Relaxed point defects in GaTe (P63/mmc)

Each is one defect in a periodic cell, named by the atoms that it adds and removes. Nearby atoms may have rearranged, and its site needn't be the most stable one. Unless it was free, the lattice is the bulk crystal's, which may come from another functional.

Te in place of one Ga atom (Ga27Te29, charge +1), relaxed in r2SCAN+rVV10:
56
Lattice="8.1359 7.0459 0 -2.034 10.5689 0 0 0 16.9852" pbc="T T T"
Te 4.074 4.601 1.716
Te 0.065 5.157 1.705
Te 2.02 8.127 1.742
Te 5.704 8.104 1.703
Te 0.495 11.492 1.699
Te 4.213 11.769 1.736
Te 6.071 15.352 1.759
Te 0.029 2.31 2.601
Ga 6.018 5.801 3.04
Ga 2.19 5.859 3.11
Ga 0.027 9.27 3.078
Ga 3.928 9.484 3.074
Ga 2.213 12.918 3.087
Ga 6.092 13.035 3.1
Ga 0.003 2.36 5.39
Ga 6.085 5.83 5.468
Ga 2.108 5.893 5.527
Ga 0.018 9.333 5.497
Ga 3.993 9.441 5.497
Ga 2.111 12.956 5.507
Ga 6.079 12.969 5.519
Te 6.117 8.241 6.609
Te 0.012 11.756 6.619
Te 0.029 4.676 6.654
Te 4.107 4.694 6.824
Te 2.051 8.217 6.823
Te 4.099 11.745 6.809
Te 6.108 15.297 6.793
Te -0.038 2.349 10.262
Te 1.992 5.869 10.27
Te 6.07 5.882 10.268
Te -0.032 9.402 10.27
Te 4.044 9.392 10.267
Te 1.996 12.913 10.266
Te 6.071 12.919 10.269
Ga -0.024 4.686 11.537
Ga 4.05 4.696 11.518
Ga 2.016 8.22 11.523
Ga 6.088 8.222 11.544
Ga -0.029 11.747 11.536
Ga 4.046 11.74 11.523
Ga 6.081 15.267 11.526
Ga 4.057 4.691 13.944
Ga -0.023 4.683 13.968
Ga 2.014 8.221 13.951
Ga 6.085 8.224 13.976
Ga -0.023 11.743 13.968
Ga 4.048 11.743 13.951
Ga 6.077 15.267 13.954
Te 2.01 5.868 15.201
Te 6.066 5.872 15.226
Te -0.036 9.391 15.216
Te 4.029 9.402 15.222
Te 2.006 12.92 15.217
Te 6.068 12.921 15.217
Te -0.031 2.346 15.264
